Relaxed crystal structures

TlBi7V8O32 (P2), relaxed in r2SCAN:
{"group": "P2", "cell": {"a": 7.265, "b": 11.926, "c": 7.299, "beta": 87.17}, "sites": [["Tl", "1a", 0, 0.119, 0], ["Bi", "1d", 0.5, 0.1156, 0.5], ["Bi", "2e", 0.244, 0.8869, 0.2461], ["Bi", "1c", 0.5, 0.3844, 0], ["Bi", "1b", 0, 0.3838, 0.5], ["Bi", "2e", 0.2487, 0.6166, 0.75], ["V", "1a", 0, 0.3879, 0], ["V", "1d", 0.5, 0.3935, 0.5], ["V", "2e", 0.2501, 0.6063, 0.2512], ["V", "1c", 0.5, 0.1052, 0], ["V", "1b", 0, 0.1085, 0.5], ["V", "2e", 0.2516, 0.8956, 0.7496], ["O", "2e", 0.9707, 0.301, 0.8222], ["O", "2e", 0.4708, 0.3072, 0.3225], ["O", "2e", 0.3189, 0.1907, 0.9725], ["O", "2e", 0.8233, 0.1955, 0.4732], ["O", "2e", 0.7816, 0.6927, 0.9255], ["O", "2e", 0.2787, 0.6919, 0.4291], ["O", "2e", 0.4272, 0.8071, 0.7755], ["O", "2e", 0.9278, 0.8097, 0.28], ["O", "2e", 0.9564, 0.04, 0.7173], ["O", "2e", 0.4587, 0.0337, 0.211], ["O", "2e", 0.208, 0.4627, 0.9557], ["O", "2e", 0.7102, 0.4664, 0.4557], ["O", "2e", 0.7902, 0.9651, 0.0381], ["O", "2e", 0.2896, 0.9696, 0.5387], ["O", "2e", 0.5381, 0.5348, 0.7962], ["O", "2e", 0.04, 0.5327, 0.2944]]}

TlBi7V8O32 (P1), no spin, relaxed in r2SCAN:
{"group": "P1", "cell": {"a": 7.281, "b": 11.938, "c": 7.316, "alpha": 89.12, "beta": 87, "gamma": 89.24}, "sites": [["Tl", "1a", -0.0044, 0.1136, -0.0164], ["Bi", "1a", 0.499, 0.1156, 0.4944], ["Bi", "1a", 0.2471, 0.889, 0.2408], ["Bi", "1a", 0.7547, 0.8865, 0.7454], ["Bi", "1a", 0.5046, 0.3832, 0.0114], ["Bi", "1a", 0.0036, 0.3862, 0.5062], ["Bi", "1a", 0.2475, 0.6152, 0.7574], ["Bi", "1a", 0.7498, 0.6184, 0.2571], ["V", "1a", 0.0075, 0.3865, 0.0205], ["V", "1a", 0.5024, 0.394, 0.5029], ["V", "1a", 0.2508, 0.6076, 0.2569], ["V", "1a", 0.7487, 0.6066, 0.7523], ["V", "1a", 0.5025, 0.1057, -0.0048], ["V", "1a", 0, 0.109, 0.4902], ["V", "1a", 0.2465, 0.8949, 0.7428], ["V", "1a", 0.7431, 0.8954, 0.2434], ["O", "1a", 0.9824, 0.2866, 0.8587], ["O", "1a", 0.0493, 0.3153, 0.2108], ["O", "1a", 0.4731, 0.3101, 0.3237], ["O", "1a", 0.5311, 0.3054, 0.6771], ["O", "1a", 0.3251, 0.1939, 0.9761], ["O", "1a", 0.6811, 0.1894, 0.0325], ["O", "1a", 0.8224, 0.1968, 0.4713], ["O", "1a", 0.1756, 0.1932, 0.5287], ["O", "1a", 0.7773, 0.6933, 0.9255], ["O", "1a", 0.2167, 0.6915, 0.0755], ["O", "1a", 0.2817, 0.6944, 0.4286], ["O", "1a", 0.7205, 0.6911, 0.5696], ["O", "1a", 0.4228, 0.8077, 0.7755], ["O", "1a", 0.5687, 0.8066, 0.2217], ["O", "1a", 0.9222, 0.8096, 0.2772], ["O", "1a", 0.0694, 0.8081, 0.7187], ["O", "1a", 0.9567, 0.0329, 0.7007], ["O", "1a", 0.045, 0.0446, 0.2713], ["O", "1a", 0.4591, 0.0293, 0.203], ["O", "1a", 0.5446, 0.0386, 0.7804], ["O", "1a", 0.2093, 0.4624, 0.9609], ["O", "1a", 0.7972, 0.459, 0.0554], ["O", "1a", 0.7121, 0.4664, 0.4602], ["O", "1a", 0.2918, 0.4675, 0.549], ["O", "1a", 0.7895, 0.963, 0.0282], ["O", "1a", 0.2086, 0.968, 0.9515], ["O", "1a", 0.2919, 0.9669, 0.5301], ["O", "1a", 0.7081, 0.9699, 0.4515], ["O", "1a", 0.5399, 0.5345, 0.8017], ["O", "1a", 0.4619, 0.5344, 0.2087], ["O", "1a", 0.0392, 0.5371, 0.3076], ["O", "1a", 0.9592, 0.5327, 0.7156]]}

PbBi7V8O32 (P1), relaxed in r2SCAN:
{"group": "P1", "cell": {"a": 10.033, "b": 12.038, "c": 10.597, "alpha": 89.63, "beta": 90.09, "gamma": 90.02}, "sites": [["Pb", "1a", 0.0046, 0.1102, 0.9947], ["Pb", "1a", 0.5012, 0.1231, 0.4984], ["Bi", "1a", 0.5003, 0.1123, -0.001], ["Bi", "1a", 0.0006, 0.1136, 0.5003], ["Bi", "1a", 0.0004, 0.8832, 0.2501], ["Bi", "1a", 0.0018, 0.8803, 0.7492], ["Bi", "1a", 0.5028, 0.8869, 0.2539], ["Bi", "1a", 0.5, 0.8858, 0.7456], ["Bi", "1a", 0.2473, 0.3891, 0.251], ["Bi", "1a", 0.2548, 0.3855, 0.7434], ["Bi", "1a", 0.747, 0.3846, 0.255], ["Bi", "1a", 0.75, 0.388, 0.753], ["Bi", "1a", 0.2492, 0.6122, -0.0034], ["Bi", "1a", 0.2463, 0.6185, 0.4989], ["Bi", "1a", 0.7476, 0.615, 0.0045], ["Bi", "1a", 0.7503, 0.6172, 0.5002], ["V", "1a", 0.9954, 0.3848, 0.0084], ["V", "1a", -0.0004, 0.3932, 0.5008], ["V", "1a", 0.4995, 0.3927, 0.0005], ["V", "1a", 0.4981, 0.4013, 0.5015], ["V", "1a", -0.0034, 0.6088, 0.2506], ["V", "1a", 0.0013, 0.6053, 0.7512], ["V", "1a", 0.4972, 0.6073, 0.2503], ["V", "1a", 0.5004, 0.6055, 0.7505], ["V", "1a", 0.2416, 0.1038, 0.2382], ["V", "1a", 0.2514, 0.1061, 0.7494], ["V", "1a", 0.7511, 0.1083, 0.2468], ["V", "1a", 0.7592, 0.1027, 0.7624], ["V", "1a", 0.2516, 0.8908, -0.0015], ["V", "1a", 0.2487, 0.8932, 0.4965], ["V", "1a", 0.7489, 0.8919, -0.0021], ["V", "1a", 0.7513, 0.8927, 0.4999], ["O", "1a", 0.0634, 0.2868, 0.9129], ["O", "1a", 0.5768, 0.3087, 0.8987], ["O", "1a", 0.0705, 0.309, 0.3955], ["O", "1a", 0.5694, 0.3158, 0.399], ["O", "1a", 0.9201, 0.3129, 0.122], ["O", "1a", 0.4213, 0.3073, 0.1006], ["O", "1a", 0.9295, 0.3075, 0.606], ["O", "1a", 0.424, 0.316, 0.6061], ["O", "1a", 0.1586, 0.1824, 0.1276], ["O", "1a", 0.6695, 0.1954, 0.151], ["O", "1a", 0.1802, 0.1912, 0.6432], ["O", "1a", 0.6895, 0.1959, 0.6683], ["O", "1a", 0.8333, 0.1792, 0.8799], ["O", "1a", 0.329, 0.1918, 0.8487], ["O", "1a", 0.8182, 0.1923, 0.3554], ["O", "1a", 0.3099, 0.1955, 0.3339], ["O", "1a", 0.0691, 0.6931, 0.1454], ["O", "1a", 0.5746, 0.6896, 0.1457], ["O", "1a", 0.0746, 0.6911, 0.6465], ["O", "1a", 0.5732, 0.6921, 0.6476], ["O", "1a", 0.93, 0.6908, 0.8551], ["O", "1a", 0.4253, 0.6891, 0.8533], ["O", "1a", 0.9257, 0.6948, 0.3549], ["O", "1a", 0.4227, 0.695, 0.3496], ["O", "1a", 0.3226, 0.8029, 0.1], ["O", "1a", 0.8204, 0.8095, 0.1065], ["O", "1a", 0.3218, 0.8052, 0.5984], ["O", "1a", 0.8289, 0.8079, 0.6032], ["O", "1a", 0.6754, 0.8035, 0.8986], ["O", "1a", 0.1785, 0.8086, 0.8911], ["O", "1a", 0.6757, 0.8052, 0.3991], ["O", "1a", 0.1698, 0.8083, 0.3945], ["O", "1a", 0.1191, 0.0385, 0.8369], ["O", "1a", 0.6252, 0.0289, 0.8325], ["O", "1a", 0.1225, 0.0326, 0.3304], ["O", "1a", 0.6317, 0.0268, 0.3257], ["O", "1a", 0.8858, 0.0461, 0.1572], ["O", "1a", 0.3765, 0.0338, 0.1644], ["O", "1a", 0.8816, 0.0362, 0.6701], ["O", "1a", 0.3721, 0.0273, 0.6712], ["O", "1a", 0.1251, 0.4623, 0.0796], ["O", "1a", 0.6252, 0.4653, 0.0858], ["O", "1a", 0.1301, 0.465, 0.5804], ["O", "1a", 0.6287, 0.468, 0.587], ["O", "1a", 0.874, 0.4604, 0.9236], ["O", "1a", 0.3744, 0.4662, 0.9144], ["O", "1a", 0.8705, 0.4665, 0.4207], ["O", "1a", 0.369, 0.4698, 0.4152], ["O", "1a", 0.1234, 0.9617, 0.0827], ["O", "1a", 0.625, 0.968, 0.0791], ["O", "1a", 0.1224, 0.9664, 0.5817], ["O", "1a", 0.6273, 0.9607, 0.5849], ["O", "1a", 0.8801, 0.9593, 0.9135], ["O", "1a", 0.3792, 0.965, 0.9189], ["O", "1a", 0.8794, 0.9663, 0.416], ["O", "1a", 0.3759, 0.9601, 0.4123], ["O", "1a", 0.3694, 0.535, 0.1659], ["O", "1a", 0.8671, 0.5374, 0.1721], ["O", "1a", 0.3718, 0.5346, 0.665], ["O", "1a", 0.8733, 0.5339, 0.6705], ["O", "1a", 0.6298, 0.5349, 0.8342], ["O", "1a", 0.1278, 0.5302, 0.8306], ["O", "1a", 0.6236, 0.5381, 0.3383], ["O", "1a", 0.1254, 0.5358, 0.331]]}

SrBi7V8O32 (P1), relaxed in r2SCAN:
{"group": "P1", "cell": {"a": 10.037, "b": 12.059, "c": 10.613, "alpha": 89.56, "beta": 90.42, "gamma": 90}, "sites": [["Bi", "1a", 0.005, 0.109, 0.994], ["Sr", "1a", 0.503, 0.1327, 0.498], ["Bi", "1a", 0.5021, 0.1186, 0.9997], ["Bi", "1a", 0.0028, 0.1182, 0.5021], ["Bi", "1a", 0.0022, 0.8807, 0.2583], ["Bi", "1a", 0.0029, 0.8769, 0.7446], ["Bi", "1a", 0.5023, 0.8905, 0.2541], ["Bi", "1a", 0.5028, 0.8898, 0.7432], ["Bi", "1a", 0.249, 0.394, 0.2461], ["Bi", "1a", 0.2575, 0.3936, 0.7469], ["Bi", "1a", 0.7438, 0.3902, 0.2572], ["Bi", "1a", 0.7517, 0.3916, 0.7551], ["Sr", "1a", 0.2464, 0.6297, 0.9969], ["Bi", "1a", 0.247, 0.6192, 0.4977], ["Bi", "1a", 0.7455, 0.6176, 0.0063], ["Bi", "1a", 0.749, 0.6197, 0.5029], ["V", "1a", 0.992, 0.3823, 0.0138], ["V", "1a", 0.0003, 0.3949, 0.501], ["V", "1a", 0.5013, 0.3936, -0.0024], ["V", "1a", 0.4976, 0.4036, 0.5033], ["V", "1a", 0.9957, 0.6131, 0.252], ["V", "1a", 0.0023, 0.6068, 0.7526], ["V", "1a", 0.497, 0.61, 0.2488], ["V", "1a", 0.5031, 0.6097, 0.7497], ["V", "1a", 0.2428, 0.1062, 0.2415], ["V", "1a", 0.2542, 0.1086, 0.7484], ["V", "1a", 0.75, 0.1125, 0.2479], ["V", "1a", 0.7591, 0.1047, 0.7595], ["V", "1a", 0.2518, 0.9009, 0.9957], ["V", "1a", 0.2508, 0.8974, 0.496], ["V", "1a", 0.7516, 0.8968, 1.0009], ["V", "1a", 0.7514, 0.8957, 0.4994], ["O", "1a", 0.06, 0.2775, 0.9215], ["O", "1a", 0.5838, 0.3088, 0.9], ["O", "1a", 0.0696, 0.3096, 0.397], ["O", "1a", 0.5676, 0.3183, 0.3997], ["O", "1a", 0.9137, 0.3138, 0.1267], ["O", "1a", 0.4195, 0.3073, 0.0949], ["O", "1a", 0.9321, 0.3102, 0.6085], ["O", "1a", 0.4265, 0.3168, 0.6069], ["O", "1a", 0.1553, 0.1846, 0.1327], ["O", "1a", 0.6653, 0.1995, 0.1541], ["O", "1a", 0.1807, 0.1903, 0.6403], ["O", "1a", 0.6889, 0.1975, 0.6652], ["O", "1a", 0.8333, 0.1793, 0.8799], ["O", "1a", 0.3319, 0.1957, 0.8455], ["O", "1a", 0.8159, 0.1943, 0.3588], ["O", "1a", 0.3134, 0.1964, 0.3367], ["O", "1a", 0.0647, 0.6992, 0.1484], ["O", "1a", 0.5724, 0.6914, 0.1411], ["O", "1a", 0.0768, 0.6961, 0.651], ["O", "1a", 0.5757, 0.6943, 0.6441], ["O", "1a", 0.9353, 0.6914, 0.8598], ["O", "1a", 0.4336, 0.6965, 0.849], ["O", "1a", 0.9278, 0.7006, 0.3572], ["O", "1a", 0.4208, 0.6983, 0.3459], ["O", "1a", 0.3202, 0.8147, 0.1], ["O", "1a", 0.8193, 0.8154, 0.1123], ["O", "1a", 0.3254, 0.8096, 0.5962], ["O", "1a", 0.8306, 0.8106, 0.6032], ["O", "1a", 0.6819, 0.8088, 0.8993], ["O", "1a", 0.1806, 0.8177, 0.8885], ["O", "1a", 0.6744, 0.8085, 0.3999], ["O", "1a", 0.1692, 0.8123, 0.3945], ["O", "1a", 0.1206, 0.0439, 0.8395], ["O", "1a", 0.6277, 0.031, 0.8307], ["O", "1a", 0.1252, 0.0346, 0.3342], ["O", "1a", 0.6326, 0.0299, 0.3253], ["O", "1a", 0.8863, 0.0546, 0.155], ["O", "1a", 0.3763, 0.0389, 0.1629], ["O", "1a", 0.8821, 0.0383, 0.67], ["O", "1a", 0.3741, 0.0308, 0.6694], ["O", "1a", 0.1201, 0.4567, 0.0828], ["O", "1a", 0.6264, 0.4677, 0.0845], ["O", "1a", 0.1295, 0.4702, 0.5765], ["O", "1a", 0.628, 0.4714, 0.5874], ["O", "1a", 0.8733, 0.459, 0.9268], ["O", "1a", 0.3829, 0.4646, 0.9067], ["O", "1a", 0.8712, 0.4694, 0.4219], ["O", "1a", 0.3688, 0.4734, 0.4206], ["O", "1a", 0.1211, 0.9702, 0.081], ["O", "1a", 0.6263, 0.9728, 0.0781], ["O", "1a", 0.123, 0.9666, 0.5846], ["O", "1a", 0.6297, 0.9642, 0.5839], ["O", "1a", 0.886, 0.964, 0.9181], ["O", "1a", 0.3803, 0.9717, 0.9164], ["O", "1a", 0.8806, 0.9671, 0.4145], ["O", "1a", 0.3765, 0.9632, 0.4107], ["O", "1a", 0.3752, 0.5313, 0.1707], ["O", "1a", 0.8655, 0.5417, 0.1748], ["O", "1a", 0.3704, 0.5395, 0.6662], ["O", "1a", 0.8713, 0.5384, 0.6723], ["O", "1a", 0.6339, 0.5395, 0.8335], ["O", "1a", 0.1219, 0.525, 0.8268], ["O", "1a", 0.624, 0.5421, 0.3382], ["O", "1a", 0.1273, 0.5396, 0.3278]]}

CaBi7V8O32 (P1), relaxed in r2SCAN:
{"group": "P1", "cell": {"a": 10.032, "b": 11.947, "c": 10.565, "alpha": 89.6, "beta": 90.39, "gamma": 89.99}, "sites": [["Bi", "1a", 0.005, 0.109, 0.994], ["Ca", "1a", 0.5, 0.1279, 0.4991], ["Bi", "1a", 0.498, 0.1174, -0.0008], ["Bi", "1a", 0.0003, 0.1198, 0.5016], ["Bi", "1a", 0.0014, 0.8794, 0.2569], ["Bi", "1a", -0.0001, 0.8761, 0.745], ["Bi", "1a", 0.5018, 0.8906, 0.2575], ["Bi", "1a", 0.4992, 0.8893, 0.743], ["Bi", "1a", 0.2489, 0.3927, 0.246], ["Bi", "1a", 0.2529, 0.3934, 0.7515], ["Bi", "1a", 0.743, 0.3873, 0.2573], ["Bi", "1a", 0.749, 0.3876, 0.7553], ["Ca", "1a", 0.246, 0.6261, 0.9987], ["Bi", "1a", 0.248, 0.618, 0.498], ["Bi", "1a", 0.7451, 0.6182, 0.0065], ["Bi", "1a", 0.7442, 0.6166, 0.5048], ["V", "1a", 0.9922, 0.385, 0.0142], ["V", "1a", -0.0016, 0.3949, 0.5026], ["V", "1a", 0.4984, 0.3948, 0.9989], ["V", "1a", 0.4956, 0.3944, 0.5042], ["V", "1a", 0.9968, 0.6112, 0.2501], ["V", "1a", 0.0003, 0.6068, 0.753], ["V", "1a", 0.4954, 0.6092, 0.2491], ["V", "1a", 0.4978, 0.6076, 0.7548], ["V", "1a", 0.2442, 0.1054, 0.2447], ["V", "1a", 0.2519, 0.1086, 0.7475], ["V", "1a", 0.7479, 0.1114, 0.2485], ["V", "1a", 0.7547, 0.1042, 0.7571], ["V", "1a", 0.2495, 0.8928, 0.9959], ["V", "1a", 0.2501, 0.8988, 0.497], ["V", "1a", 0.7499, 0.8971, 0.002], ["V", "1a", 0.7482, 0.8983, 0.5002], ["O", "1a", 0.0609, 0.2797, 0.9208], ["O", "1a", 0.578, 0.308, 0.8997], ["O", "1a", 0.0692, 0.3089, 0.3989], ["O", "1a", 0.5662, 0.3066, 0.4023], ["O", "1a", 0.9153, 0.3134, 0.1268], ["O", "1a", 0.4178, 0.3076, 0.0977], ["O", "1a", 0.928, 0.3079, 0.6082], ["O", "1a", 0.4236, 0.3077, 0.6078], ["O", "1a", 0.1572, 0.1843, 0.1349], ["O", "1a", 0.6664, 0.1998, 0.1526], ["O", "1a", 0.1762, 0.1932, 0.6431], ["O", "1a", 0.6816, 0.1961, 0.6617], ["O", "1a", 0.8317, 0.1816, 0.8742], ["O", "1a", 0.3272, 0.1944, 0.8495], ["O", "1a", 0.8179, 0.1953, 0.3563], ["O", "1a", 0.3165, 0.1949, 0.3413], ["O", "1a", 0.0685, 0.6953, 0.1446], ["O", "1a", 0.5737, 0.6932, 0.1453], ["O", "1a", 0.0729, 0.6961, 0.6492], ["O", "1a", 0.5714, 0.692, 0.6479], ["O", "1a", 0.9282, 0.6937, 0.8563], ["O", "1a", 0.4259, 0.6946, 0.854], ["O", "1a", 0.9277, 0.701, 0.3536], ["O", "1a", 0.4208, 0.6966, 0.3502], ["O", "1a", 0.3182, 0.8052, 0.0993], ["O", "1a", 0.8205, 0.8137, 0.1113], ["O", "1a", 0.3242, 0.8104, 0.5989], ["O", "1a", 0.8258, 0.8115, 0.6043], ["O", "1a", 0.6775, 0.8083, 0.9016], ["O", "1a", 0.1767, 0.8083, 0.8899], ["O", "1a", 0.6707, 0.8099, 0.4008], ["O", "1a", 0.171, 0.8116, 0.3949], ["O", "1a", 0.1183, 0.0415, 0.838], ["O", "1a", 0.6254, 0.0308, 0.8342], ["O", "1a", 0.1246, 0.0335, 0.3355], ["O", "1a", 0.6265, 0.0347, 0.3306], ["O", "1a", 0.8851, 0.0521, 0.1551], ["O", "1a", 0.3741, 0.0356, 0.1634], ["O", "1a", 0.8781, 0.037, 0.6673], ["O", "1a", 0.3759, 0.0356, 0.6666], ["O", "1a", 0.12, 0.4612, 0.0825], ["O", "1a", 0.624, 0.4677, 0.0863], ["O", "1a", 0.1265, 0.4698, 0.5814], ["O", "1a", 0.6269, 0.465, 0.587], ["O", "1a", 0.8731, 0.4607, 0.9262], ["O", "1a", 0.3784, 0.468, 0.9109], ["O", "1a", 0.8697, 0.4691, 0.422], ["O", "1a", 0.3679, 0.4674, 0.4206], ["O", "1a", 0.1199, 0.966, 0.0798], ["O", "1a", 0.6267, 0.9733, 0.0835], ["O", "1a", 0.1229, 0.9681, 0.586], ["O", "1a", 0.6259, 0.969, 0.5836], ["O", "1a", 0.8831, 0.9644, 0.9167], ["O", "1a", 0.3771, 0.9667, 0.9156], ["O", "1a", 0.8771, 0.9678, 0.4119], ["O", "1a", 0.3767, 0.9671, 0.4141], ["O", "1a", 0.3701, 0.5353, 0.1681], ["O", "1a", 0.8653, 0.5395, 0.1741], ["O", "1a", 0.3697, 0.5353, 0.6672], ["O", "1a", 0.8701, 0.5359, 0.6723], ["O", "1a", 0.6301, 0.5371, 0.8361], ["O", "1a", 0.124, 0.5309, 0.8323], ["O", "1a", 0.6207, 0.5381, 0.3389], ["O", "1a", 0.1262, 0.5381, 0.3313]]}

BaBi7V8O32 (P1), relaxed in r2SCAN:
{"group": "P1", "cell": {"a": 10.042, "b": 12.214, "c": 10.669, "alpha": 89.52, "beta": 90.46, "gamma": 90.1}, "sites": [["Bi", "1a", 0.005, 0.109, 0.994], ["Ba", "1a", 0.5075, 0.1376, 0.4954], ["Bi", "1a", 0.5065, 0.1214, 0.0014], ["Bi", "1a", 0.0052, 0.1157, 0.5033], ["Bi", "1a", 0.0022, 0.8843, 0.2575], ["Bi", "1a", 0.0052, 0.8779, 0.7423], ["Bi", "1a", 0.5018, 0.8911, 0.2484], ["Bi", "1a", 0.5063, 0.8913, 0.742], ["Bi", "1a", 0.2454, 0.3966, 0.2473], ["Bi", "1a", 0.2602, 0.3945, 0.7428], ["Bi", "1a", 0.7437, 0.3955, 0.2563], ["Bi", "1a", 0.7529, 0.3974, 0.7547], ["Ba", "1a", 0.2456, 0.6336, 0.9947], ["Bi", "1a", 0.2444, 0.6211, 0.4978], ["Bi", "1a", 0.7436, 0.6178, 0.0051], ["Bi", "1a", 0.7517, 0.6232, 0.5005], ["V", "1a", 0.9899, 0.379, 0.0123], ["V", "1a", 0.0004, 0.3963, 0.4988], ["V", "1a", 0.5037, 0.3922, 0.9953], ["V", "1a", 0.4974, 0.4138, 0.5021], ["V", "1a", 0.9932, 0.6163, 0.253], ["V", "1a", 0.0034, 0.6069, 0.7514], ["V", "1a", 0.4977, 0.6108, 0.246], ["V", "1a", 0.5074, 0.6128, 0.743], ["V", "1a", 0.2408, 0.1079, 0.2375], ["V", "1a", 0.257, 0.1087, 0.7488], ["V", "1a", 0.752, 0.1128, 0.2473], ["V", "1a", 0.7643, 0.1052, 0.7627], ["V", "1a", 0.2532, 0.9104, 0.9928], ["V", "1a", 0.2509, 0.8963, 0.4931], ["V", "1a", 0.7525, 0.897, -0.0014], ["V", "1a", 0.7544, 0.8928, 0.4976], ["O", "1a", 0.0578, 0.2757, 0.9215], ["O", "1a", 0.5905, 0.3109, 0.8994], ["O", "1a", 0.0688, 0.3133, 0.3937], ["O", "1a", 0.5677, 0.3314, 0.3973], ["O", "1a", 0.9098, 0.3141, 0.1255], ["O", "1a", 0.4227, 0.3055, 0.0906], ["O", "1a", 0.9361, 0.3136, 0.6084], ["O", "1a", 0.428, 0.3269, 0.6058], ["O", "1a", 0.1524, 0.1847, 0.1294], ["O", "1a", 0.6627, 0.1972, 0.1557], ["O", "1a", 0.1841, 0.1859, 0.637], ["O", "1a", 0.6983, 0.1997, 0.6709], ["O", "1a", 0.8336, 0.1761, 0.888], ["O", "1a", 0.3372, 0.198, 0.839], ["O", "1a", 0.8117, 0.192, 0.3619], ["O", "1a", 0.3069, 0.1994, 0.3314], ["O", "1a", 0.0581, 0.7053, 0.1519], ["O", "1a", 0.5693, 0.689, 0.1332], ["O", "1a", 0.0805, 0.6964, 0.6527], ["O", "1a", 0.5785, 0.6977, 0.6387], ["O", "1a", 0.9426, 0.6885, 0.8628], ["O", "1a", 0.4417, 0.6989, 0.8427], ["O", "1a", 0.9275, 0.6994, 0.3615], ["O", "1a", 0.4199, 0.6999, 0.3381], ["O", "1a", 0.3224, 0.8262, 0.0977], ["O", "1a", 0.8164, 0.8184, 0.1125], ["O", "1a", 0.3255, 0.8091, 0.5915], ["O", "1a", 0.8351, 0.8101, 0.6014], ["O", "1a", 0.686, 0.8095, 0.8959], ["O", "1a", 0.1843, 0.8283, 0.8845], ["O", "1a", 0.6786, 0.8068, 0.3979], ["O", "1a", 0.1666, 0.8138, 0.3924], ["O", "1a", 0.1234, 0.0471, 0.8416], ["O", "1a", 0.6306, 0.0308, 0.8251], ["O", "1a", 0.1258, 0.0356, 0.332], ["O", "1a", 0.6398, 0.0235, 0.3186], ["O", "1a", 0.888, 0.0568, 0.1554], ["O", "1a", 0.3796, 0.0446, 0.1628], ["O", "1a", 0.887, 0.0403, 0.6724], ["O", "1a", 0.3717, 0.0262, 0.6712], ["O", "1a", 0.1184, 0.4511, 0.0823], ["O", "1a", 0.6277, 0.4683, 0.0816], ["O", "1a", 0.1298, 0.473, 0.5706], ["O", "1a", 0.6257, 0.4802, 0.5873], ["O", "1a", 0.8722, 0.4568, 0.9259], ["O", "1a", 0.3855, 0.4594, 0.9018], ["O", "1a", 0.8701, 0.4699, 0.4217], ["O", "1a", 0.3675, 0.4804, 0.4207], ["O", "1a", 0.1219, 0.9741, 0.0816], ["O", "1a", 0.6248, 0.9725, 0.0711], ["O", "1a", 0.1223, 0.9649, 0.5821], ["O", "1a", 0.6327, 0.9584, 0.5826], ["O", "1a", 0.8885, 0.9638, 0.9188], ["O", "1a", 0.3819, 0.9796, 0.9161], ["O", "1a", 0.8836, 0.9667, 0.417], ["O", "1a", 0.3761, 0.9592, 0.4057], ["O", "1a", 0.3802, 0.5263, 0.1728], ["O", "1a", 0.8647, 0.5446, 0.1748], ["O", "1a", 0.3684, 0.5451, 0.6656], ["O", "1a", 0.8706, 0.5423, 0.6717], ["O", "1a", 0.6359, 0.5427, 0.8303], ["O", "1a", 0.1179, 0.5193, 0.8203], ["O", "1a", 0.6267, 0.5474, 0.3353], ["O", "1a", 0.1277, 0.5427, 0.3218]]}
